Relaxed structures: Pm-3m KMgF3(100) on Amm2 BaTiO3(100)

5 cells of KMgF3(100) on 5 of BaTiO3(100), with [01-2] along [031]; the film is strained by +1.7% and +1.5% in the plane and −0.7% along its normal. The learned potential PET-MAD placed the film on the substrate, for up to three pairs of terminations. DFT then relaxed up to 6 Å on each side of the interface, with the rest of the substrate held and the rest of the film rigid, and the same atoms of each slab alone.

The strained slab of Pm-3m KMgF3(100) alone (75 F, 25 K and 25 Mg atoms), relaxed in r2SCAN+rVV10:
125
Lattice="-8.0162 4.0134 0 -4.0345 -8.0268 0 0 0 32" pbc="T T F"
F -7.326 -5.772 7.122
F -4.109 -3.364 7.122
F -9.726 -2.562 7.122
F -0.892 -0.956 7.122
F -6.508 -0.154 7.122
K -4.516 -6.173 7.216
K -6.915 -2.963 7.216
K -3.698 -0.555 7.216
K -9.315 0.248 7.216
K -6.098 2.656 7.216
Mg -7.325 -5.772 9.078
F -2.909 -4.97 9.104
F -5.717 -4.569 9.104
F -8.525 -4.167 9.104
F -11.333 -3.766 9.104
Mg -4.108 -3.364 9.078
Mg -9.725 -2.562 9.078
F -2.5 -2.161 9.104
F -5.308 -1.759 9.104
F -8.116 -1.358 9.104
Mg -0.891 -0.956 9.078
Mg -6.508 -0.154 9.078
F -2.091 0.649 9.104
F -4.899 1.05 9.104
F -7.708 1.451 9.104
K -4.516 -6.173 11.074
F -7.325 -5.773 11.059
F -4.108 -3.365 11.059
K -6.915 -2.963 11.074
F -9.725 -2.562 11.059
F -0.891 -0.957 11.059
K -3.698 -0.555 11.074
F -6.508 -0.154 11.059
K -9.315 0.248 11.074
K -6.098 2.656 11.074
Mg -7.325 -5.773 13.029
F -2.908 -4.97 13.029
F -5.716 -4.569 13.029
F -8.524 -4.167 13.029
F -11.333 -3.766 13.029
Mg -4.107 -3.365 13.029
Mg -9.724 -2.562 13.029
F -2.499 -2.161 13.029
F -5.307 -1.759 13.029
F -8.116 -1.358 13.029
Mg -0.891 -0.957 13.029
Mg -6.507 -0.154 13.029
F -2.09 0.649 13.029
F -4.899 1.05 13.029
F -7.707 1.451 13.029
K -4.516 -6.174 14.992
F -7.325 -5.773 14.992
F -4.107 -3.365 14.992
K -6.916 -2.963 14.992
F -9.724 -2.562 14.992
F -0.891 -0.957 14.992
K -3.699 -0.555 14.992
F -6.507 -0.154 14.992
K -9.315 0.247 14.992
K -6.098 2.655 14.992
Mg -7.325 -5.773 16.954
F -2.908 -4.97 16.954
F -5.716 -4.569 16.954
F -8.524 -4.167 16.954
F -11.333 -3.766 16.954
Mg -4.107 -3.365 16.954
Mg -9.724 -2.562 16.954
F -2.499 -2.161 16.954
F -5.307 -1.759 16.954
F -8.116 -1.358 16.954
Mg -0.891 -0.957 16.954
Mg -6.507 -0.154 16.954
F -2.09 0.649 16.954
F -4.899 1.05 16.954
F -7.707 1.451 16.954
K -4.516 -6.174 18.916
F -7.325 -5.773 18.916
F -4.107 -3.365 18.916
K -6.916 -2.963 18.916
F -9.724 -2.562 18.916
F -0.891 -0.957 18.916
K -3.699 -0.555 18.916
F -6.507 -0.154 18.916
K -9.315 0.247 18.916
K -6.098 2.655 18.916
Mg -7.322 -5.773 20.879
F -2.911 -4.973 20.889
F -5.717 -4.568 20.887
F -8.527 -4.17 20.889
F -11.334 -3.766 20.887
Mg -4.105 -3.365 20.879
Mg -9.722 -2.562 20.879
F -2.5 -2.16 20.887
F -5.31 -1.762 20.889
F -8.117 -1.358 20.887
Mg -0.888 -0.957 20.879
Mg -6.505 -0.154 20.879
F -2.093 0.646 20.889
F -4.9 1.05 20.887
F -7.71 1.448 20.889
F -7.325 -5.772 22.845
F -4.108 -3.364 22.845
F -9.724 -2.561 22.845
F -0.891 -0.956 22.845
F -6.507 -0.153 22.845
K -4.518 -6.175 22.902
K -6.918 -2.964 22.902
K -3.701 -0.556 22.902
K -9.317 0.247 22.902
K -6.1 2.655 22.902
Mg -7.326 -5.773 24.771
Mg -4.109 -3.365 24.771
Mg -9.726 -2.562 24.771
Mg -0.892 -0.957 24.771
Mg -6.509 -0.154 24.771
F -2.913 -4.972 24.88
F -5.718 -4.567 24.873
F -8.53 -4.17 24.88
F -11.335 -3.765 24.873
F -2.501 -2.159 24.873
F -5.313 -1.762 24.88
F -8.118 -1.357 24.873
F -2.096 0.646 24.88
F -4.901 1.051 24.873
F -7.712 1.449 24.88
